Relaxed structures from a DFT study of these cases:
- the reaction Co* + Hacac(g) → Co(acac)* + H* (on O) at a top Co atom (originally bonded to 5 O) on bare CoO(100)
- a top Co atom (originally bonded to 5 O) carrying 1 acac (the surface has 1 H on its O atoms) on bare CoO(100)

They can include metastable forms and reference structures, such as a clean host or a free molecule. Learned potentials proposed many of the starting structures, and made any amorphous part.

A slab (C5Co64H8O66), relaxed in r2SCAN+rVV10 with the first 32 atoms held:
143
Lattice="11.9444 0 0 2.9861 11.9028 0 0 0 25" pbc="T T F"
Co 1.493 1.45 6.023
Co 4.479 1.45 6.024
Co 7.465 1.45 6.023
Co 10.451 1.45 6.024
O 2.986 2.96 6
O 5.972 2.96 6
O 8.958 2.96 6
O 11.944 2.96 6
Co 1.493 4.425 6.023
Co 4.479 4.425 6.024
Co 7.465 4.425 6.024
Co 10.452 4.425 6.024
O 2.986 5.935 6
O 5.972 5.935 6
O 8.958 5.935 6
O 11.944 5.935 6
Co 4.479 7.401 6.023
Co 7.465 7.401 6.024
Co 10.451 7.401 6.024
Co 13.438 7.401 6.024
O 2.986 8.911 6
O 5.972 8.911 6
O 8.958 8.911 6
O 11.944 8.911 6
Co 4.479 10.377 6.023
Co 7.465 10.377 6.024
Co 10.451 10.377 6.023
Co 13.438 10.377 6.024
O 2.986 11.887 6
O 5.972 11.887 6
O 8.958 11.887 6
O 11.944 11.887 6
Co 2.988 0.025 8.101
Co 5.97 0.025 8.096
Co 8.958 0.022 8.096
Co 11.945 0.024 8.096
O 1.506 1.524 8.126
O 4.476 1.523 8.127
O 7.459 1.52 8.12
O 10.45 1.512 8.11
Co 2.991 3.002 8.119
Co 5.965 3.003 8.106
Co 8.956 2.998 8.096
Co 11.948 3 8.098
O 1.514 4.493 8.135
O 4.469 4.492 8.116
O 7.454 4.49 8.123
O 10.451 4.486 8.11
Co 2.992 5.976 8.117
Co 5.965 5.969 8.108
Co 8.956 5.972 8.095
Co 11.948 5.973 8.095
O 4.476 7.458 8.13
O 7.455 7.459 8.12
O 10.448 7.466 8.108
O 13.452 7.459 8.124
Co 5.972 8.95 8.096
Co 8.957 8.948 8.096
Co 11.944 8.948 8.094
Co 2.988 8.953 8.098
O 4.482 10.443 8.114
O 7.466 10.441 8.114
O 10.449 10.445 8.109
O 13.436 10.439 8.109
O 2.985 0.032 10.204
O 5.978 0.023 10.195
O 8.959 0.029 10.2
O 11.938 0.018 10.188
Co 1.491 1.522 10.227
Co 4.481 1.524 10.24
Co 7.461 1.518 10.217
Co 10.451 1.516 10.217
O 5.939 3.032 10.234
O 8.953 2.996 10.197
O 11.939 2.99 10.188
Co 1.5 4.498 10.236
Co 4.463 4.51 10.239
Co 7.465 4.492 10.231
Co 10.457 4.493 10.211
O 5.946 5.942 10.244
O 8.956 5.98 10.191
O 11.936 5.988 10.179
Co 4.483 7.477 10.233
Co 7.468 7.466 10.216
Co 10.453 7.469 10.219
Co 13.434 7.47 10.22
O 2.982 8.96 10.198
O 5.988 8.954 10.194
O 8.961 8.953 10.198
O 11.932 8.967 10.186
Co 4.48 10.445 10.22
Co 7.468 10.446 10.22
Co 10.45 10.446 10.215
Co 13.434 10.442 10.218
O 3.021 3.04 10.309
O 3.023 5.972 10.31
Co 2.991 0.074 12.3
Co 5.971 0.063 12.295
Co 8.974 0.086 12.299
Co 11.923 0.079 12.291
O 1.438 1.499 12.299
O 4.517 1.508 12.299
O 7.491 1.522 12.314
O 10.449 1.573 12.327
Co 6.108 2.999 12.337
Co 9.005 3.068 12.289
Co 11.95 3.079 12.3
O 1.428 4.541 12.26
O 7.527 4.516 12.318
O 10.458 4.543 12.309
Co 8.987 6.033 12.293
Co 11.943 6.04 12.299
Co 6.033 6.123 12.328
O 7.495 7.507 12.313
O 10.448 7.506 12.327
O 4.509 7.555 12.298
O 13.38 7.574 12.277
Co 2.987 9.022 12.3
Co 5.965 9.031 12.295
Co 8.966 9.013 12.296
Co 11.926 9.032 12.292
O 4.475 10.484 12.314
O 7.461 10.462 12.323
O 10.448 10.48 12.322
O 13.435 10.499 12.327
Co 2.947 2.937 12.41
Co 2.935 6.109 12.402
O 4.721 4.529 12.632
H 4.35 4.545 13.538
O 3.058 3.114 14.375
O 3.054 5.908 14.36
H 13.05 7.611 14.802
H 1.099 1.424 14.86
C 2.081 3.272 15.174
C 2.07 5.759 15.156
C 1.576 4.517 15.574
C 1.455 2.014 15.711
C 13.377 7.021 15.665
H 2.223 1.418 16.209
H 2.187 7.617 16.184
H 12.697 4.519 16.276
H 12.535 6.838 16.331
H 0.634 2.203 16.399

A slab (C5Co64H8O66), relaxed in r2SCAN+rVV10 with the first 32 atoms held:
143
Lattice="11.9444 0 0 2.9861 11.9028 0 0 0 25" pbc="T T F"
Co 1.493 1.45 6.023
Co 4.479 1.45 6.024
Co 7.465 1.45 6.023
Co 10.451 1.45 6.024
O 2.986 2.96 6
O 5.972 2.96 6
O 8.958 2.96 6
O 11.944 2.96 6
Co 1.493 4.425 6.023
Co 4.479 4.425 6.024
Co 7.465 4.425 6.024
Co 10.452 4.425 6.024
O 2.986 5.935 6
O 5.972 5.935 6
O 8.958 5.935 6
O 11.944 5.935 6
Co 4.479 7.401 6.023
Co 7.465 7.401 6.024
Co 10.451 7.401 6.024
Co 13.438 7.401 6.024
O 2.986 8.911 6
O 5.972 8.911 6
O 8.958 8.911 6
O 11.944 8.911 6
Co 4.479 10.377 6.023
Co 7.465 10.377 6.024
Co 10.451 10.377 6.023
Co 13.438 10.377 6.024
O 2.986 11.887 6
O 5.972 11.887 6
O 8.958 11.887 6
O 11.944 11.887 6
Co 0.005 0.025 8.098
Co 2.985 0.025 8.102
Co 5.969 0.023 8.097
Co 8.956 0.023 8.092
O 1.498 1.518 8.123
O 4.472 1.517 8.124
O 7.461 1.514 8.109
O 10.45 1.507 8.11
Co 2.987 2.998 8.122
Co 5.969 2.999 8.098
Co 8.958 2.997 8.095
Co 11.944 2.999 8.095
O 1.509 4.497 8.129
O 4.467 4.494 8.13
O 7.462 4.495 8.118
O 10.453 4.489 8.11
Co 2.988 5.979 8.115
Co 5.971 5.976 8.1
Co 8.956 5.976 8.097
Co 11.946 5.975 8.099
O 4.474 7.462 8.104
O 7.459 7.471 8.121
O 10.449 7.465 8.111
O 13.448 7.465 8.134
Co 5.968 8.947 8.107
Co 8.958 8.95 8.096
Co 11.948 8.947 8.097
Co 2.992 8.952 8.098
O 4.484 10.438 8.124
O 7.458 10.438 8.122
O 10.452 10.44 8.111
O 13.446 10.437 8.116
O 2.983 0.021 10.216
O 5.968 0.022 10.195
O 8.948 0.031 10.195
O 11.938 0.014 10.201
Co 1.492 1.527 10.233
Co 4.475 1.525 10.238
Co 7.461 1.518 10.215
Co 10.446 1.515 10.216
O 5.985 3.005 10.193
O 8.957 2.998 10.191
O 11.929 2.987 10.185
Co 1.488 4.488 10.217
Co 4.483 4.486 10.229
Co 7.463 4.49 10.219
Co 10.448 4.492 10.218
O 5.957 6.03 10.217
O 8.95 5.972 10.197
O 11.931 5.986 10.192
Co 4.469 7.471 10.222
Co 7.472 7.475 10.236
Co 10.457 7.469 10.216
Co 13.452 7.462 10.245
O 3.031 8.942 10.224
O 5.947 8.933 10.238
O 8.966 8.956 10.198
O 11.954 8.963 10.192
Co 7.465 10.444 10.219
Co 10.45 10.447 10.218
Co 4.484 10.452 10.24
Co 13.427 10.457 10.205
O 2.986 3.006 10.279
O 3.014 6.012 10.297
O 1.38 4.528 12.239
Co 2.969 0.089 12.306
Co 5.977 0.082 12.296
Co 8.939 0.112 12.298
Co 11.926 0.098 12.301
O 1.452 1.517 12.32
O 4.499 1.504 12.327
O 7.464 1.551 12.315
O 10.438 1.572 12.323
Co 5.964 3.024 12.318
Co 8.965 3.063 12.297
Co 11.918 3.067 12.291
O 4.577 4.51 12.265
O 7.504 4.5 12.324
O 10.435 4.539 12.317
Co 6.066 5.927 12.291
Co 9.009 6.042 12.297
Co 11.957 6.054 12.303
O 7.533 7.505 12.321
O 10.482 7.511 12.326
O 13.437 7.589 12.302
Co 8.98 9.004 12.3
Co 11.923 9.029 12.295
Co 2.873 9.09 12.26
Co 6.053 9.078 12.33
O 7.477 10.486 12.319
O 10.442 10.48 12.324
O 13.394 10.541 12.317
Co 2.965 5.802 12.407
O 4.45 10.461 12.351
Co 2.978 2.991 12.453
O 4.696 7.541 12.554
H 4.311 7.412 13.445
O 3.182 6.299 14.326
O 2.871 3.444 14.382
H 0.741 1.986 14.748
H 13.433 8.212 15.024
C 1.88 3.746 15.103
C 2.222 6.232 15.168
C 1.543 5.058 15.504
C 1.03 2.606 15.603
C 13.771 7.53 15.812
H 12.088 2.932 16.145
H 12.663 5.156 16.198
H 1.637 1.968 16.252
H 2.707 7.985 16.273
H 12.987 7.419 16.558

A slab (C5Co64H8O66), relaxed in r2SCAN+rVV10 with the first 32 atoms held:
143
Lattice="11.9444 0 0 2.9861 11.9028 0 0 0 25" pbc="T T F"
Co 1.493 1.45 6.023
Co 4.479 1.45 6.024
Co 7.465 1.45 6.023
Co 10.451 1.45 6.024
O 2.986 2.96 6
O 5.972 2.96 6
O 8.958 2.96 6
O 11.944 2.96 6
Co 1.493 4.425 6.023
Co 4.479 4.425 6.024
Co 7.465 4.425 6.024
Co 10.452 4.425 6.024
O 2.986 5.935 6
O 5.972 5.935 6
O 8.958 5.935 6
O 11.944 5.935 6
Co 4.479 7.401 6.023
Co 7.465 7.401 6.024
Co 10.451 7.401 6.024
Co 13.438 7.401 6.024
O 2.986 8.911 6
O 5.972 8.911 6
O 8.958 8.911 6
O 11.944 8.911 6
Co 4.479 10.377 6.023
Co 7.465 10.377 6.024
Co 10.451 10.377 6.023
Co 13.438 10.377 6.024
O 2.986 11.887 6
O 5.972 11.887 6
O 8.958 11.887 6
O 11.944 11.887 6
Co 2.986 0.023 8.095
Co 5.971 0.023 8.095
Co 8.961 0.021 8.097
Co 11.941 0.025 8.1
O 1.49 1.516 8.116
O 4.479 1.52 8.11
O 7.465 1.509 8.111
O 10.451 1.515 8.116
Co 2.983 3 8.103
Co 5.971 2.999 8.096
Co 8.957 2.996 8.097
Co 11.947 3.001 8.099
O 1.499 4.501 8.129
O 4.467 4.501 8.127
O 7.466 4.486 8.112
O 10.456 4.493 8.121
Co 2.982 5.975 8.12
Co 5.97 5.974 8.097
Co 8.961 5.974 8.096
Co 11.95 5.978 8.103
O 4.456 7.468 8.135
O 7.466 7.461 8.11
O 10.46 7.466 8.122
O 13.451 7.468 8.108
Co 5.97 8.949 8.095
Co 8.96 8.947 8.095
Co 11.951 8.947 8.104
Co 2.984 8.956 8.116
O 4.465 10.436 8.123
O 7.468 10.441 8.107
O 10.46 10.435 8.116
O 13.443 10.433 8.133
O 2.997 0.039 10.183
O 5.968 0.025 10.197
O 8.943 0.023 10.2
O 11.941 0.036 10.202
Co 1.493 1.517 10.226
Co 4.478 1.521 10.218
Co 7.462 1.513 10.219
Co 10.45 1.516 10.222
O 2.982 3.009 10.209
O 5.978 2.988 10.194
O 8.958 2.994 10.201
O 11.94 3.017 10.2
Co 1.49 4.501 10.246
Co 4.48 4.496 10.228
Co 7.467 4.487 10.218
Co 10.454 4.49 10.216
O 5.981 5.961 10.187
O 8.972 5.967 10.197
O 11.976 6.026 10.228
Co 4.478 7.471 10.232
Co 7.46 7.465 10.212
Co 10.452 7.47 10.237
Co 13.464 7.492 10.223
O 11.97 8.929 10.229
O 5.985 8.96 10.176
O 8.963 8.954 10.193
Co 4.483 10.445 10.219
Co 7.463 10.443 10.218
Co 10.443 10.447 10.21
Co 13.436 10.449 10.249
O 2.952 6.004 10.323
O 2.959 8.951 10.319
Co 2.995 0.091 12.294
Co 5.952 0.091 12.297
Co 8.959 0.105 12.298
Co 11.944 0.075 12.305
O 4.475 1.54 12.323
O 1.492 1.552 12.32
O 7.467 1.556 12.332
O 10.454 1.554 12.32
Co 2.987 3.05 12.306
Co 5.987 3.047 12.296
Co 11.94 3.027 12.309
Co 8.941 3.058 12.301
O 1.452 4.492 12.34
O 4.534 4.464 12.297
O 7.471 4.539 12.322
O 10.417 4.497 12.329
Co 11.844 5.912 12.299
Co 5.963 6.034 12.302
Co 8.903 6.046 12.291
O 4.552 7.504 12.254
O 7.454 7.51 12.305
O 10.391 7.508 12.327
Co 5.961 9.012 12.302
Co 8.918 9.007 12.294
Co 11.824 9.087 12.304
O 4.532 10.541 12.269
O 7.466 10.473 12.32
O 10.408 10.506 12.313
O 13.393 10.512 12.322
Co 3.059 5.935 12.439
Co 3.057 9.06 12.426
O 13.205 7.505 12.543
H 13.389 7.508 13.497
O 3.017 6.046 14.395
O 3.031 8.909 14.375
H 13.139 10.628 15.111
H 1.203 4.351 15.24
C 2.171 6.235 15.317
C 14.109 8.752 15.285
C 13.645 7.499 15.733
C 13.561 10.007 15.908
C 1.649 5 16
H 14.385 10.574 16.346
H 2.49 4.451 16.429
H 12.912 7.508 16.529
H 12.806 9.817 16.668
H 12.863 5.213 16.778

A slab (C5Co64H8O66), relaxed in r2SCAN+rVV10 with the first 32 atoms held:
143
Lattice="11.9444 0 0 2.9861 11.9028 0 0 0 25" pbc="T T F"
Co 1.493 1.45 6.023
Co 4.479 1.45 6.024
Co 7.465 1.45 6.023
Co 10.451 1.45 6.024
O 2.986 2.96 6
O 5.972 2.96 6
O 8.958 2.96 6
O 11.944 2.96 6
Co 1.493 4.425 6.023
Co 4.479 4.425 6.024
Co 7.465 4.425 6.024
Co 10.452 4.425 6.024
O 2.986 5.935 6
O 5.972 5.935 6
O 8.958 5.935 6
O 11.944 5.935 6
Co 4.479 7.401 6.023
Co 7.465 7.401 6.024
Co 10.451 7.401 6.024
Co 13.438 7.401 6.024
O 2.986 8.911 6
O 5.972 8.911 6
O 8.958 8.911 6
O 11.944 8.911 6
Co 4.479 10.377 6.023
Co 7.465 10.377 6.024
Co 10.451 10.377 6.023
Co 13.438 10.377 6.024
O 2.986 11.887 6
O 5.972 11.887 6
O 8.958 11.887 6
O 11.944 11.887 6
Co 2.988 0.023 8.1
Co 5.971 0.025 8.097
Co 8.957 0.022 8.097
Co 11.945 0.023 8.096
O 1.506 1.524 8.126
O 4.476 1.525 8.127
O 7.458 1.521 8.123
O 10.45 1.512 8.11
Co 2.991 3.002 8.118
Co 5.966 3.006 8.107
Co 8.955 2.999 8.096
Co 11.948 2.998 8.097
O 1.514 4.491 8.135
O 4.468 4.491 8.115
O 7.454 4.489 8.125
O 10.452 4.484 8.109
Co 2.991 5.977 8.116
Co 5.965 5.97 8.108
Co 8.956 5.971 8.095
Co 11.948 5.972 8.095
O 4.475 7.457 8.129
O 7.456 7.459 8.117
O 10.45 7.465 8.107
O 13.451 7.457 8.123
Co 5.972 8.95 8.096
Co 8.958 8.948 8.096
Co 11.944 8.948 8.094
Co 2.988 8.952 8.098
O 4.482 10.443 8.114
O 7.469 10.444 8.114
O 10.447 10.446 8.109
O 13.435 10.439 8.11
O 2.987 0.03 10.204
O 5.978 0.036 10.2
O 8.955 0.025 10.201
O 11.937 0.016 10.189
Co 1.491 1.518 10.226
Co 4.483 1.521 10.235
Co 7.46 1.521 10.22
Co 10.45 1.513 10.217
O 5.939 3.049 10.242
O 8.95 2.989 10.194
O 11.941 2.987 10.187
Co 1.5 4.495 10.234
Co 4.464 4.516 10.243
Co 7.465 4.493 10.239
Co 10.457 4.49 10.209
O 5.946 5.95 10.239
O 8.961 5.98 10.186
O 11.938 5.985 10.178
Co 4.484 7.477 10.234
Co 7.47 7.466 10.214
Co 10.453 7.467 10.219
Co 13.433 7.469 10.22
O 2.981 8.958 10.198
O 5.989 8.955 10.191
O 8.963 8.956 10.197
O 11.932 8.964 10.186
Co 4.48 10.443 10.219
Co 7.469 10.444 10.221
Co 10.45 10.447 10.215
Co 13.433 10.441 10.219
O 3.027 3.031 10.311
O 3.019 5.97 10.308
Co 5.977 0.045 12.305
Co 2.985 0.062 12.302
Co 8.972 0.09 12.3
Co 11.92 0.075 12.29
O 1.435 1.494 12.299
O 4.514 1.49 12.316
O 7.491 1.526 12.327
O 10.447 1.572 12.325
Co 6.04 2.932 12.326
Co 9.002 3.075 12.29
Co 11.946 3.075 12.298
O 1.429 4.535 12.258
O 7.536 4.528 12.307
O 10.465 4.538 12.303
Co 8.985 6.028 12.293
Co 11.945 6.037 12.297
Co 6.055 6.105 12.327
O 4.512 7.547 12.297
O 7.497 7.512 12.307
O 10.449 7.501 12.327
O 13.38 7.571 12.278
Co 2.989 9.018 12.299
Co 5.966 9.022 12.294
Co 8.968 9.006 12.295
Co 11.927 9.03 12.292
O 4.475 10.479 12.314
O 7.463 10.457 12.321
O 10.449 10.476 12.322
O 13.433 10.498 12.328
Co 2.937 2.932 12.405
Co 2.939 6.114 12.397
O 4.739 4.521 12.619
H 4.344 4.531 13.515
O 3.064 3.11 14.364
O 3.065 5.9 14.352
H 13.052 7.598 14.807
H 1.092 1.43 14.86
C 2.093 3.268 15.173
C 2.089 5.755 15.156
C 1.596 4.514 15.58
C 1.467 2.011 15.709
C 13.402 7.019 15.668
H 2.239 1.404 16.188
H 2.221 7.623 16.164
H 12.723 4.517 16.289
H 0.659 2.2 16.413
H 12.576 6.838 16.354
